Relaxed structures from a DFT study of an O vacancy holding one H in amorphous In-Ga-Zn oxide (In:Ga:Zn = 2:1:2)

They can include metastable forms and reference structures, such as a clean host or a free molecule. Learned potentials proposed many of the starting structures, and made any amorphous part.

A periodic cell (Ga14HIn28O90Zn28, charge +1), relaxed in r2SCAN:
161
Lattice="12.817 0 0 0 12.817 0 0 0 12.817" pbc="T T T"
Zn 6.31 0.81 0.015
In 3.613 1.744 0.034
O 2.195 5.906 0.126
Ga 3.227 7.45 0.143
Zn 8.386 7.908 0.102
Ga 0.658 12.732 0.1
O 2.225 8.954 0.375
O 5.782 8.965 0.457
H 4.468 12.093 0.542
Zn 10.655 10.977 0.682
O 6.987 11.847 0.652
O 7.619 6.248 0.801
O 8.783 9.647 0.781
O 2.396 3.27 0.864
O 11.891 9.445 0.928
O 2.215 0.436 0.987
O 11.941 12.458 0.992
O 12.256 2.764 1.145
O 4.206 11.335 1.127
Zn 10.981 7.743 1.222
O 9.155 1.374 1.393
O 5.239 1.721 1.402
Zn 11.061 4.365 1.391
O 12.073 6.077 1.44
Zn 5.882 7.225 1.43
Ga 5.947 10.472 1.438
Zn 11.142 1.204 1.68
Zn 3.028 5.031 1.735
O 3.954 7.048 1.826
Ga 1.072 2.939 2.04
Zn 8.267 12.434 2.006
Ga 2.845 12.121 2.283
Zn 0.147 9.636 2.502
O 9.764 11.226 2.56
Ga 5.598 2.957 2.724
O 9.716 7.85 2.668
O 1.334 11.207 2.681
O 7.287 3.683 2.782
O 4.472 4.422 2.824
In 8.168 5.656 2.806
Ga 8.873 9.553 2.756
O 7.056 10.174 2.842
O 9.919 4.208 2.953
O 1.332 4.638 3.007
In 0.291 6.393 3.243
O 1.167 8.19 3.197
O 6.466 7.033 3.325
Zn 3.109 8.296 3.259
In 8.769 2.285 3.383
O 10.691 1.219 3.596
O 1.306 1.975 3.603
O 7.719 0.419 3.66
O 4.298 9.746 3.759
O 3.409 12.625 3.899
O 12.086 10.319 4.242
In 4.902 5.83 4.272
In 10.656 12.011 4.269
O 5.393 2.259 4.434
In 6.249 9.072 4.372
Ga 0.806 11.545 4.4
Zn 12.342 1.714 4.499
Zn 10.165 7.626 4.587
O 8.72 9.213 4.704
In 3.434 1.686 4.803
Zn 1.147 3.817 4.79
O 8.935 6.071 4.765
O 11.779 6.117 4.793
O 3.362 7.047 4.788
In 10.317 4.462 5.041
Ga 7.415 12.326 5.219
O 12.515 12.764 5.199
O 12.172 3.363 5.447
In 3.852 11.112 5.389
O 8.741 2.95 5.463
O 6.304 5.13 5.618
O 6.128 11.012 5.57
Zn 6.666 3.129 5.682
O 2.72 3.388 5.696
O 1.727 10.684 5.697
O 9.205 11.932 5.771
Zn 7.567 6.733 5.888
O 6.197 8.067 6.149
In 12.785 9.475 6.157
O 10.952 8.228 6.314
O 3.793 0.296 6.45
O 7.201 0.803 6.536
In 9.57 9.932 6.528
O 0.956 7.761 6.72
In 3.074 7.65 6.772
In 12.163 6.419 6.909
O 3.866 9.679 7.073
In 9.024 1.542 7.187
O 11.051 1.587 7.198
O 10.682 4.774 7.186
O 11.457 10.805 7.17
Zn 12.039 12.701 7.228
Ga 11.93 3.23 7.449
O 3.857 5.818 7.375
O 5.82 3.126 7.506
O 0.59 4.566 7.494
In 5.982 9.729 7.496
In 5.434 0.952 7.61
In 2.675 4.12 7.646
In 5.873 5.301 7.689
O 7.849 6.303 7.833
Zn 2.522 0.688 7.92
O 8.103 9.907 7.999
O 0.688 0.549 8.201
O 5.695 11.7 8.447
O 3.34 2.355 8.495
In 9.145 4.83 8.598
O 8.557 2.919 8.718
O 2.788 7.931 8.979
In 2.91 10.075 8.964
O 12.347 6.509 9.09
O 6.049 8.326 9.095
Zn 11.532 10.143 9.077
Zn 7.572 11.52 9.114
O 8.818 0.175 9.249
In 8.175 8.039 9.243
O 0.753 9.937 9.188
O 12.006 3.396 9.353
O 10.256 8.731 9.368
O 2.91 12.158 9.394
Ga 0.377 4.857 9.516
Zn 0.926 7.942 9.514
O 5.824 1.288 9.675
In 4.85 3.146 9.737
O 2.244 5 9.703
O 5.357 5.14 9.67
Zn 3.809 6.399 9.825
O 11.572 11.903 9.866
Zn 7.726 1.725 9.972
In 0.812 12.291 9.992
O 9.185 6.059 10.238
In 4.89 12.278 10.513
In 10.975 7.265 10.593
Ga 10.123 12.7 10.578
O 4.069 10.23 10.796
O 6.752 11.094 10.867
In 5.659 8.854 11.085
O 7.824 8.73 11.253
O 10.384 1.51 11.445
In 12.101 2.682 11.391
O 0.096 7.748 11.38
O 0.634 1.083 11.473
O 3.847 3.224 11.492
O 0.224 4.555 11.47
O 4.329 7.273 11.522
Zn 2.33 4.36 11.684
O 7.486 1.972 11.859
O 1.161 11.211 11.929
O 9.582 11.565 11.922
Ga 8.029 10.606 12.115
Zn 8.907 5.486 12.157
Zn 2.968 10.456 12.322
Zn 0.465 9.368 12.375
O 10.144 7.037 12.472
Ga 9.105 2.264 12.6
Zn 0.306 6.184 12.609
O 9.884 3.928 12.664

A periodic cell (Ga14HIn28O90Zn28, charge +1), relaxed in HSE06:
161
Lattice="12.817 0 0 0 12.817 0 0 0 12.817" pbc="T T T"
In 3.605 1.75 0.063
O 2.2 5.896 0.109
Ga 3.236 7.435 0.127
Zn 8.377 7.917 0.105
Ga 0.677 12.722 0.098
O 2.245 8.941 0.335
O 5.789 8.966 0.45
H 4.481 12.083 0.583
Zn 10.677 10.982 0.69
O 7.002 11.859 0.655
O 7.616 6.255 0.82
O 8.76 9.654 0.785
O 2.394 3.261 0.894
O 11.906 9.444 0.93
O 2.243 0.404 0.982
O 11.964 12.468 0.992
O 12.249 2.781 1.165
Zn 10.974 7.748 1.201
O 4.23 11.333 1.17
O 9.165 1.391 1.389
O 5.248 1.745 1.381
Zn 11.039 4.363 1.382
O 12.064 6.076 1.425
Zn 5.876 7.227 1.436
Ga 5.986 10.474 1.415
Zn 11.151 1.212 1.672
Zn 3.025 5.028 1.736
O 3.947 7.051 1.817
Zn 8.283 12.451 2.005
Ga 1.053 2.964 2.053
Ga 2.857 12.116 2.308
Zn 0.156 9.639 2.514
O 9.767 11.223 2.556
Ga 5.592 2.964 2.713
O 9.734 7.873 2.66
O 1.346 11.204 2.698
O 7.284 3.676 2.81
O 4.49 4.443 2.818
In 8.146 5.641 2.81
Ga 8.873 9.556 2.761
O 7.048 10.153 2.845
O 9.905 4.214 2.96
O 1.325 4.662 3.014
In 0.256 6.39 3.229
O 1.157 8.162 3.176
O 6.456 7.034 3.333
Zn 3.097 8.281 3.278
In 8.779 2.284 3.38
O 10.683 1.204 3.589
O 1.275 1.999 3.607
O 7.728 0.427 3.663
O 4.268 9.743 3.814
O 3.347 12.632 3.946
In 4.903 5.844 4.261
O 12.102 10.325 4.25
In 10.673 12.002 4.25
O 5.375 2.252 4.411
In 6.221 9.09 4.374
Ga 0.821 11.551 4.412
Zn 12.322 1.716 4.497
Zn 10.146 7.63 4.582
O 8.735 9.211 4.701
Zn 1.142 3.805 4.781
O 8.916 6.073 4.756
O 11.774 6.119 4.793
O 3.382 7.049 4.815
In 3.449 1.682 4.854
In 10.307 4.482 5.033
Ga 7.448 12.311 5.21
O 12.511 12.762 5.189
O 12.151 3.372 5.443
In 3.844 11.113 5.419
O 8.742 2.963 5.452
Zn 6.654 3.135 5.643
O 6.275 5.133 5.621
O 6.129 11.029 5.567
O 2.697 3.367 5.713
O 1.722 10.685 5.713
O 9.228 11.889 5.727
Zn 7.544 6.725 5.895
O 6.216 8.102 6.142
In 12.782 9.482 6.156
O 10.961 8.23 6.309
O 3.821 0.301 6.484
In 9.579 9.925 6.516
O 7.263 0.766 6.551
O 0.955 7.775 6.715
In 3.071 7.658 6.784
In 12.163 6.436 6.899
O 3.873 9.682 7.093
In 9.032 1.601 7.18
O 11.048 1.602 7.202
O 10.666 4.791 7.181
O 11.459 10.796 7.173
Zn 12.045 12.708 7.216
Ga 11.917 3.257 7.425
O 3.853 5.826 7.394
O 5.798 3.075 7.45
O 0.575 4.599 7.473
In 5.995 9.735 7.495
In 5.496 0.909 7.597
In 2.647 4.153 7.638
In 5.854 5.234 7.682
O 7.806 6.285 7.841
Zn 2.546 0.702 7.973
O 8.12 9.902 7.987
O 0.709 0.475 8.206
O 3.261 2.412 8.52
O 5.724 11.692 8.451
In 9.13 4.853 8.584
O 8.545 2.947 8.708
O 2.787 7.938 8.977
In 2.922 10.07 8.979
O 12.333 6.515 9.082
O 6.068 8.353 9.099
Zn 11.527 10.153 9.078
Zn 7.601 11.513 9.118
In 8.173 8.049 9.243
O 0.768 9.94 9.215
O 8.827 0.184 9.279
O 12.036 3.388 9.322
O 10.248 8.733 9.372
O 2.93 12.143 9.417
Ga 0.365 4.87 9.504
Zn 0.927 7.942 9.522
O 5.812 1.292 9.651
In 4.793 3.105 9.74
O 2.22 5.028 9.699
O 5.336 5.077 9.65
Zn 3.818 6.391 9.813
O 11.576 11.896 9.897
Zn 7.721 1.73 9.962
In 0.818 12.25 9.994
O 9.189 6.067 10.218
In 4.907 12.271 10.523
In 10.966 7.273 10.585
Ga 10.13 12.707 10.596
O 4.089 10.223 10.797
O 6.773 11.1 10.872
In 5.667 8.85 11.084
O 7.821 8.728 11.247
In 12.136 2.647 11.328
O 0.078 7.732 11.379
O 0.646 1.06 11.465
O 10.404 1.525 11.451
O 3.804 3.188 11.491
O 0.21 4.528 11.454
O 4.348 7.264 11.512
Zn 2.317 4.357 11.665
O 7.502 1.967 11.849
O 1.174 11.204 11.932
O 9.597 11.568 11.936
Zn 8.893 5.5 12.144
Ga 8.045 10.61 12.112
Zn 2.985 10.463 12.323
Zn 0.477 9.351 12.378
O 10.129 7.049 12.451
Ga 9.11 2.274 12.597
Zn 0.308 6.161 12.599
O 9.837 3.946 12.681
Zn 6.302 0.809 12.801

A periodic cell (Ga14HIn28O90Zn28, charge +1), relaxed in r2SCAN:
161
Lattice="12.817 0 0 0 12.817 0 0 0 12.817" pbc="T T T"
Zn 6.333 0.743 0.033
In 3.596 1.705 0.057
O 2.194 5.882 0.126
Ga 3.219 7.431 0.149
Zn 8.383 7.888 0.108
Ga 0.682 12.704 0.137
O 2.184 8.899 0.363
O 5.854 8.965 0.437
O 7.01 11.827 0.639
Zn 10.643 10.963 0.687
O 2.387 3.26 0.849
O 7.617 6.227 0.802
O 8.808 9.627 0.776
O 11.893 9.441 0.89
O 2.233 0.435 1.011
O 11.926 12.456 0.972
O 12.243 2.763 1.141
O 4.165 11.226 1.147
Zn 10.972 7.756 1.21
O 9.168 1.344 1.427
O 5.249 1.706 1.361
Zn 11.061 4.377 1.387
O 12.073 6.083 1.433
Zn 5.888 7.264 1.434
Ga 5.845 10.518 1.41
Zn 11.16 1.19 1.711
Zn 3.021 5.026 1.737
O 3.955 7.062 1.842
Ga 1.06 2.938 2.027
Zn 8.236 12.404 2.04
Ga 2.932 12.021 2.229
Zn 0.155 9.646 2.458
O 1.325 11.208 2.603
O 9.745 11.224 2.575
Ga 5.591 2.937 2.701
O 9.72 7.875 2.671
Ga 8.833 9.559 2.742
O 7.28 3.659 2.779
O 4.481 4.415 2.791
In 8.154 5.638 2.799
O 7.006 10.18 2.802
O 9.913 4.201 2.943
O 1.334 4.647 2.988
In 0.297 6.407 3.23
O 1.148 8.214 3.231
O 6.474 7.049 3.321
Zn 3.088 8.304 3.277
In 8.771 2.273 3.388
O 10.693 1.21 3.619
O 1.291 1.995 3.594
O 7.678 0.428 3.672
O 4.267 9.716 3.871
O 3.222 12.567 3.932
In 4.893 5.853 4.22
O 12.099 10.345 4.201
Ga 0.879 11.578 4.338
In 10.678 11.997 4.276
O 5.358 2.242 4.411
In 6.251 9.111 4.383
Zn 12.342 1.711 4.523
Zn 10.165 7.638 4.568
O 8.939 6.077 4.746
O 8.669 9.235 4.707
In 3.396 1.645 4.764
Zn 1.147 3.824 4.765
O 11.789 6.123 4.782
O 3.316 7.005 4.777
In 10.326 4.471 5.021
Ga 7.391 12.361 5.248
O 12.562 12.758 5.184
O 8.734 2.961 5.447
O 12.177 3.376 5.436
In 3.818 11.107 5.436
Zn 6.642 3.161 5.649
O 6.305 5.166 5.568
O 6.116 11.038 5.615
O 2.701 3.339 5.681
O 1.706 10.671 5.681
Zn 7.566 6.787 5.833
O 9.197 11.978 5.777
In 12.764 9.482 6.083
O 6.182 8.094 6.162
O 10.932 8.244 6.284
O 3.788 0.293 6.445
In 9.546 9.957 6.526
O 7.165 0.842 6.566
O 0.94 7.784 6.716
In 3.057 7.642 6.753
In 12.172 6.425 6.895
In 9.042 1.53 7.128
O 3.853 9.678 7.128
O 11.452 10.81 7.148
O 11.072 1.577 7.151
O 10.711 4.789 7.161
Zn 12.076 12.695 7.205
O 3.834 5.796 7.342
Ga 11.936 3.224 7.437
O 5.818 3.218 7.476
O 0.616 4.546 7.489
In 5.968 9.781 7.512
In 5.383 1.066 7.632
In 2.692 4.068 7.605
In 5.873 5.394 7.631
O 7.859 6.364 7.793
Zn 2.513 0.613 7.91
O 8.079 9.976 8.011
O 0.686 0.551 8.234
O 3.463 2.274 8.454
In 9.157 4.896 8.537
O 5.665 11.87 8.537
O 8.677 2.96 8.636
O 2.742 7.871 8.97
In 2.851 10.001 9.01
Zn 11.524 10.127 9.049
O 12.345 6.46 9.085
O 6.033 8.366 9.086
In 8.164 8.077 9.226
O 0.714 9.89 9.228
Zn 7.544 11.591 9.16
O 8.844 0.192 9.264
O 12.043 3.359 9.339
O 10.254 8.701 9.32
O 2.863 12.081 9.382
Ga 0.411 4.819 9.502
Zn 0.878 7.907 9.508
O 5.401 5.276 9.641
O 6.073 1.672 9.664
In 4.78 3.347 9.717
O 2.302 4.895 9.692
Zn 3.785 6.421 9.835
O 11.578 11.863 9.891
Zn 8.042 1.877 10.03
In 0.803 12.271 10.028
O 9.176 6.039 10.23
H 5.824 1.226 10.5
In 10.953 7.248 10.584
In 4.774 12.108 10.593
Ga 10.134 12.668 10.596
O 3.998 10.13 10.843
O 6.725 11.009 10.867
In 5.666 8.815 11.1
O 7.842 8.685 11.244
O 10.364 1.516 11.421
In 12.109 2.66 11.385
O 0.069 7.725 11.372
O 0.641 1.067 11.5
O 3.852 3.168 11.494
O 0.243 4.535 11.458
O 4.337 7.232 11.544
Zn 2.317 4.306 11.725
O 7.526 1.927 11.879
O 9.561 11.548 11.926
O 1.21 11.204 11.955
Zn 8.9 5.471 12.148
Ga 8.01 10.577 12.136
Zn 0.476 9.372 12.328
O 10.142 7.011 12.47
Zn 3.04 10.468 12.508
Zn 0.304 6.178 12.599
Ga 9.126 2.245 12.657
O 9.878 3.918 12.674

A periodic cell (Ga14HIn28O90Zn28, charge +1), relaxed in HSE06:
161
Lattice="12.817 0 0 0 12.817 0 0 0 12.817" pbc="T T T"
In 3.57 1.732 0.135
O 2.187 5.88 0.112
Ga 3.227 7.418 0.128
Zn 8.377 7.886 0.108
Ga 0.694 12.7 0.133
O 2.203 8.887 0.32
O 5.852 8.964 0.432
O 7.012 11.828 0.64
Zn 10.662 10.967 0.699
O 7.616 6.225 0.82
O 8.793 9.621 0.779
O 2.371 3.273 0.901
O 11.907 9.44 0.899
O 2.249 0.409 1.016
O 11.948 12.463 0.98
O 12.236 2.782 1.187
Zn 10.963 7.761 1.193
O 4.169 11.212 1.177
O 5.269 1.734 1.326
O 9.173 1.357 1.425
Zn 11.036 4.374 1.379
O 12.062 6.081 1.425
Zn 5.882 7.261 1.432
Ga 5.859 10.517 1.399
Zn 11.165 1.196 1.701
Zn 3.01 5.044 1.751
O 3.944 7.06 1.829
Zn 8.237 12.419 2.038
Ga 1.035 2.976 2.067
Ga 2.939 12.008 2.257
Zn 0.16 9.649 2.477
O 1.336 11.204 2.631
O 9.744 11.221 2.568
Ga 5.586 2.946 2.684
O 9.734 7.894 2.666
Ga 8.832 9.559 2.744
O 7.274 3.656 2.825
O 4.502 4.439 2.778
In 8.133 5.629 2.807
O 7 10.165 2.802
O 9.895 4.212 2.95
O 1.327 4.677 3.017
In 0.258 6.41 3.22
O 1.145 8.186 3.202
O 6.465 7.051 3.321
Zn 3.083 8.296 3.292
In 8.784 2.271 3.38
O 10.689 1.196 3.613
O 1.278 2.017 3.616
O 7.693 0.435 3.682
O 4.251 9.722 3.903
O 3.205 12.576 3.958
In 4.896 5.87 4.205
O 12.112 10.346 4.218
In 10.692 11.988 4.253
O 5.332 2.234 4.376
In 6.234 9.129 4.382
Ga 0.886 11.581 4.358
Zn 12.327 1.713 4.522
Zn 10.141 7.648 4.57
O 8.919 6.082 4.743
O 8.682 9.229 4.704
In 3.401 1.643 4.801
Zn 1.141 3.824 4.782
O 11.782 6.129 4.785
O 3.346 7.017 4.803
In 10.318 4.497 5.011
Ga 7.428 12.339 5.245
O 12.555 12.757 5.179
O 8.739 2.977 5.427
O 12.153 3.386 5.429
In 3.817 11.112 5.455
Zn 6.637 3.182 5.569
O 6.276 5.18 5.566
O 6.119 11.048 5.613
O 2.688 3.325 5.701
O 1.706 10.679 5.7
O 9.225 11.923 5.73
Zn 7.54 6.78 5.849
In 12.768 9.495 6.101
O 6.198 8.131 6.151
O 10.944 8.25 6.285
O 3.814 0.3 6.468
In 9.557 9.949 6.516
O 7.235 0.783 6.593
O 0.945 7.793 6.703
In 3.062 7.647 6.767
In 12.174 6.445 6.886
In 9.045 1.603 7.108
O 3.861 9.684 7.144
O 11.066 1.593 7.154
O 10.699 4.811 7.153
O 11.456 10.805 7.16
Zn 12.081 12.706 7.2
O 5.849 3.161 7.386
Ga 11.923 3.251 7.411
O 3.837 5.802 7.371
O 0.607 4.573 7.465
In 5.979 9.788 7.505
In 5.438 1.057 7.607
In 2.673 4.095 7.601
In 5.86 5.299 7.628
O 7.813 6.339 7.809
Zn 2.544 0.623 7.96
O 8.092 9.968 7.993
O 0.706 0.498 8.244
O 3.446 2.321 8.442
In 9.151 4.917 8.526
O 5.691 11.879 8.54
O 8.69 2.985 8.636
O 2.743 7.878 8.967
In 2.866 10 9.023
O 12.338 6.469 9.075
O 6.045 8.396 9.087
Zn 11.522 10.137 9.057
In 8.156 8.086 9.223
O 0.731 9.895 9.24
Zn 7.573 11.58 9.156
O 8.857 0.19 9.305
O 12.067 3.355 9.306
O 10.243 8.703 9.325
O 2.882 12.071 9.408
Ga 0.4 4.832 9.486
Zn 0.879 7.914 9.515
O 6.064 1.708 9.636
O 5.376 5.198 9.627
O 2.28 4.901 9.688
In 4.708 3.307 9.768
Zn 3.794 6.412 9.815
O 11.587 11.853 9.935
Zn 8.043 1.874 10.01
In 0.813 12.24 10.031
O 9.192 6.038 10.214
H 5.844 1.224 10.451
In 10.943 7.257 10.575
In 4.812 12.092 10.586
Ga 10.142 12.666 10.623
O 4.022 10.131 10.843
O 6.757 10.989 10.865
In 5.676 8.811 11.099
O 7.836 8.657 11.238
In 12.128 2.629 11.314
O 10.384 1.522 11.437
O 0.216 4.513 11.443
O 0.048 7.719 11.368
O 0.645 1.053 11.494
O 3.756 3.11 11.505
O 4.351 7.224 11.527
Zn 2.271 4.301 11.729
O 7.535 1.911 11.861
O 9.571 11.545 11.949
O 1.22 11.204 11.959
Zn 8.892 5.478 12.136
Ga 8.022 10.576 12.145
Zn 0.484 9.362 12.336
O 10.134 7.015 12.453
Zn 3.057 10.471 12.511
Zn 0.294 6.169 12.591
Ga 9.118 2.246 12.651
O 9.832 3.924 12.691
Zn 6.296 0.714 12.777

A periodic cell (Ga14HIn28O90Zn28, charge +1), relaxed in r2SCAN:
161
Lattice="12.817 0 0 0 12.817 0 0 0 12.817" pbc="T T T"
O 2.192 5.939 0.082
Ga 3.216 7.483 0.126
Zn 8.386 7.908 0.116
Ga 0.715 12.741 0.146
In 3.485 1.937 0.322
O 2.249 8.991 0.326
Zn 6.548 0.883 0.402
O 5.828 8.98 0.434
Zn 10.678 10.996 0.647
O 7.037 11.841 0.639
O 7.591 6.248 0.792
O 8.833 9.654 0.753
O 11.905 9.46 0.854
O 2.275 0.452 1.036
O 2.29 3.452 0.965
O 11.965 12.481 0.984
O 4.237 11.359 1.069
O 12.224 2.825 1.22
Zn 10.989 7.772 1.183
O 9.186 1.355 1.428
O 5.226 1.779 1.433
Zn 11.005 4.413 1.368
O 12.074 6.089 1.442
Zn 5.867 7.263 1.427
Ga 5.866 10.533 1.401
Zn 11.188 1.215 1.722
Zn 2.993 5.177 1.815
O 3.927 7.083 1.816
Zn 8.319 12.367 2.053
Ga 0.981 3.092 2.16
Ga 2.975 11.991 2.229
Zn 0.122 9.696 2.449
O 9.736 7.87 2.641
O 1.358 11.198 2.559
O 9.813 11.213 2.569
Ga 8.874 9.561 2.723
Ga 5.558 3.009 2.827
O 7.266 3.648 2.805
In 8.123 5.637 2.795
O 7.049 10.183 2.765
O 9.882 4.218 2.945
O 4.43 4.462 2.886
O 1.335 4.741 3.14
O 1.137 8.244 3.156
Zn 3.074 8.392 3.221
In 0.24 6.468 3.264
O 6.439 7.036 3.309
In 8.796 2.266 3.387
O 7.671 0.426 3.636
O 10.727 1.211 3.632
O 1.307 2.059 3.642
O 4.292 9.809 3.746
O 3.088 12.556 3.973
O 12.147 10.371 4.186
In 4.861 5.901 4.341
In 6.262 9.094 4.313
Ga 1.013 11.633 4.321
In 10.757 12.005 4.273
O 5.31 2.232 4.479
Zn 12.361 1.735 4.574
Zn 10.136 7.632 4.557
O 8.91 6.08 4.741
O 3.305 7.137 4.719
O 8.686 9.225 4.669
In 3.337 1.645 4.829
O 11.736 6.143 4.799
Zn 1.157 3.897 4.911
In 10.292 4.478 5.038
Ga 7.423 12.327 5.21
O 12.652 12.769 5.176
O 12.147 3.415 5.442
In 3.879 11.106 5.447
O 8.771 2.924 5.453
O 6.148 10.99 5.514
O 6.307 5.102 5.57
O 1.762 10.633 5.649
Zn 6.727 3.116 5.66
O 9.234 11.948 5.734
O 2.57 3.195 5.899
Zn 7.548 6.711 5.877
In 12.791 9.501 6.042
O 6.152 8.029 6.072
O 10.941 8.262 6.264
O 3.835 0.289 6.478
O 7.224 0.797 6.532
In 9.593 9.946 6.476
In 3.017 7.637 6.726
O 0.909 7.792 6.722
In 12.121 6.443 6.91
O 11.123 1.565 7.128
O 3.816 5.744 7.055
O 3.866 9.642 7.105
O 11.499 10.823 7.135
In 9.083 1.471 7.192
O 10.652 4.794 7.196
Zn 12.154 12.705 7.204
Ga 11.917 3.255 7.428
In 6.01 9.647 7.44
O 6.072 3.144 7.529
O 0.592 4.601 7.488
In 5.453 1.09 7.603
In 5.803 5.284 7.637
In 2.719 4.113 7.764
O 7.786 6.274 7.82
O 8.136 9.846 7.947
Zn 2.596 0.772 7.987
O 0.77 0.539 8.246
O 5.832 11.632 8.252
O 3.598 2.369 8.52
In 9.06 4.79 8.583
O 8.787 2.824 8.755
O 2.722 7.886 8.947
In 2.863 10.02 8.966
Zn 11.527 10.175 9.046
Zn 7.683 11.485 9.024
O 12.3 6.516 9.09
O 6.071 8.321 9.092
O 8.825 0.185 9.229
In 8.196 8.017 9.234
O 12.049 3.358 9.327
O 0.753 9.954 9.265
O 10.274 8.748 9.362
O 2.968 12.128 9.375
Ga 0.331 4.87 9.496
O 5.048 5.192 9.52
Zn 0.86 7.943 9.507
O 2.189 5.001 9.721
O 5.763 1.093 9.755
O 11.593 11.931 9.847
Zn 3.696 6.468 9.889
Zn 7.662 1.836 9.99
In 5.055 3.158 9.958
In 0.839 12.283 10.032
In 5.001 12.01 10.138
O 9.153 6.075 10.2
H 6.818 3.484 10.421
In 10.947 7.278 10.606
Ga 10.125 12.719 10.554
O 4.083 10.199 10.794
O 6.792 11.064 10.803
In 5.7 8.816 11.092
O 7.856 8.721 11.246
In 12.153 2.661 11.349
O 0.078 7.76 11.378
O 0.705 1.097 11.51
O 10.462 1.493 11.466
O 3.683 3.031 11.484
O 0.185 4.565 11.467
O 4.349 7.271 11.54
Zn 2.292 4.367 11.674
O 7.606 1.686 11.919
O 1.255 11.254 11.946
O 9.604 11.561 11.886
Zn 8.848 5.475 12.112
Ga 8.045 10.618 12.108
Zn 0.519 9.408 12.327
Zn 3.105 10.545 12.442
O 10.127 6.992 12.474
Ga 9.177 2.221 12.609
Zn 0.293 6.2 12.606
O 9.82 3.932 12.669

A periodic cell (Ga14HIn28O90Zn28, charge +1), relaxed in HSE06:
161
Lattice="12.817 0 0 0 12.817 0 0 0 12.817" pbc="T T T"
O 2.197 5.918 0.06
Ga 3.219 7.46 0.107
Zn 8.386 7.924 0.114
Ga 0.726 12.735 0.133
O 2.259 8.969 0.282
Zn 6.567 0.899 0.391
In 3.474 1.948 0.355
O 5.838 8.986 0.427
Zn 10.688 10.998 0.65
O 7.035 11.857 0.65
O 7.599 6.257 0.809
O 8.82 9.67 0.753
O 11.919 9.464 0.86
O 2.288 0.435 1.025
O 2.293 3.446 1.012
O 11.979 12.489 0.971
O 4.231 11.332 1.1
Zn 10.994 7.774 1.166
O 12.226 2.835 1.311
O 9.19 1.367 1.428
O 5.234 1.807 1.408
Zn 11.003 4.4 1.38
O 12.074 6.086 1.432
Zn 5.866 7.268 1.426
Ga 5.878 10.538 1.391
Zn 11.196 1.212 1.725
Zn 2.995 5.178 1.816
O 3.922 7.081 1.8
Zn 8.325 12.372 2.067
Ga 0.986 3.107 2.207
Ga 2.975 11.994 2.247
Zn 0.135 9.698 2.462
O 9.763 7.901 2.635
O 1.364 11.206 2.586
O 9.818 11.214 2.57
Ga 8.877 9.565 2.724
Ga 5.552 3.014 2.817
O 7.262 3.641 2.846
In 8.103 5.622 2.799
O 7.045 10.172 2.763
O 4.457 4.485 2.871
O 9.862 4.223 2.955
O 1.134 8.217 3.132
O 1.337 4.757 3.17
Zn 3.071 8.373 3.239
In 0.219 6.461 3.254
O 6.438 7.04 3.307
In 8.807 2.263 3.391
O 10.72 1.192 3.635
O 7.683 0.435 3.651
O 1.319 2.067 3.677
O 4.281 9.793 3.79
O 3.105 12.562 3.987
O 12.157 10.373 4.202
In 4.874 5.917 4.316
In 6.256 9.114 4.317
Ga 1.007 11.63 4.341
In 10.761 11.995 4.269
O 5.286 2.236 4.46
Zn 12.354 1.732 4.564
Zn 10.122 7.636 4.551
O 8.894 6.083 4.73
O 3.322 7.123 4.739
O 8.691 9.217 4.664
O 11.732 6.145 4.794
In 3.337 1.64 4.856
Zn 1.155 3.898 4.938
In 10.281 4.495 5.029
Ga 7.445 12.318 5.217
O 12.641 12.766 5.178
O 8.77 2.937 5.447
O 12.125 3.417 5.43
O 6.147 11.002 5.508
In 3.879 11.104 5.459
Zn 6.717 3.143 5.612
O 6.278 5.121 5.576
O 1.76 10.643 5.668
O 9.245 11.898 5.699
O 2.568 3.185 5.918
Zn 7.534 6.706 5.887
O 6.171 8.058 6.064
In 12.789 9.514 6.058
O 10.948 8.265 6.26
O 3.851 0.292 6.495
In 9.594 9.932 6.468
O 7.266 0.757 6.565
In 3.013 7.636 6.73
O 0.91 7.802 6.704
In 12.125 6.458 6.895
O 11.104 1.583 7.136
O 3.809 5.758 7.1
O 3.868 9.635 7.114
O 11.495 10.818 7.14
In 9.071 1.535 7.205
O 10.642 4.813 7.183
Zn 12.148 12.72 7.205
Ga 11.903 3.277 7.392
In 6.018 9.643 7.439
O 6.07 3.119 7.472
O 0.586 4.622 7.457
In 5.478 1.086 7.586
In 5.792 5.239 7.639
In 2.713 4.123 7.763
O 7.758 6.263 7.83
O 8.149 9.84 7.939
Zn 2.609 0.773 8.021
O 5.849 11.611 8.24
O 0.78 0.499 8.258
O 3.584 2.393 8.528
In 9.061 4.817 8.572
O 8.765 2.865 8.765
O 2.717 7.89 8.947
In 2.869 10.009 8.97
Zn 11.518 10.183 9.047
Zn 7.698 11.491 9.012
O 12.292 6.52 9.076
O 6.085 8.342 9.1
O 8.829 0.201 9.245
In 8.193 8.03 9.24
O 12.062 3.364 9.28
O 0.762 9.953 9.276
O 10.266 8.747 9.369
O 2.978 12.102 9.379
Ga 0.326 4.881 9.47
O 5.036 5.154 9.512
Zn 0.86 7.942 9.519
O 5.742 1.074 9.729
O 2.173 5.004 9.705
Zn 3.715 6.468 9.865
O 11.591 11.928 9.87
Zn 7.643 1.831 9.99
In 5.011 3.13 9.98
In 0.842 12.243 10.028
In 5.014 11.987 10.105
O 9.159 6.084 10.188
H 6.749 3.461 10.429
In 10.942 7.281 10.595
Ga 10.123 12.725 10.564
O 4.101 10.199 10.79
O 6.804 11.087 10.805
In 5.702 8.815 11.094
In 12.178 2.62 11.246
O 7.847 8.73 11.242
O 0.177 4.524 11.441
O 0.061 7.738 11.376
O 0.706 1.075 11.489
O 10.475 1.508 11.461
O 3.639 2.99 11.492
O 4.363 7.267 11.529
Zn 2.279 4.354 11.648
O 7.624 1.714 11.92
O 1.263 11.248 11.944
O 9.603 11.572 11.895
Zn 8.854 5.487 12.115
Ga 8.047 10.63 12.107
Zn 0.522 9.391 12.33
Zn 3.116 10.537 12.444
O 10.12 7.013 12.456
Ga 9.194 2.234 12.611
Zn 0.294 6.164 12.592
O 9.801 3.946 12.693
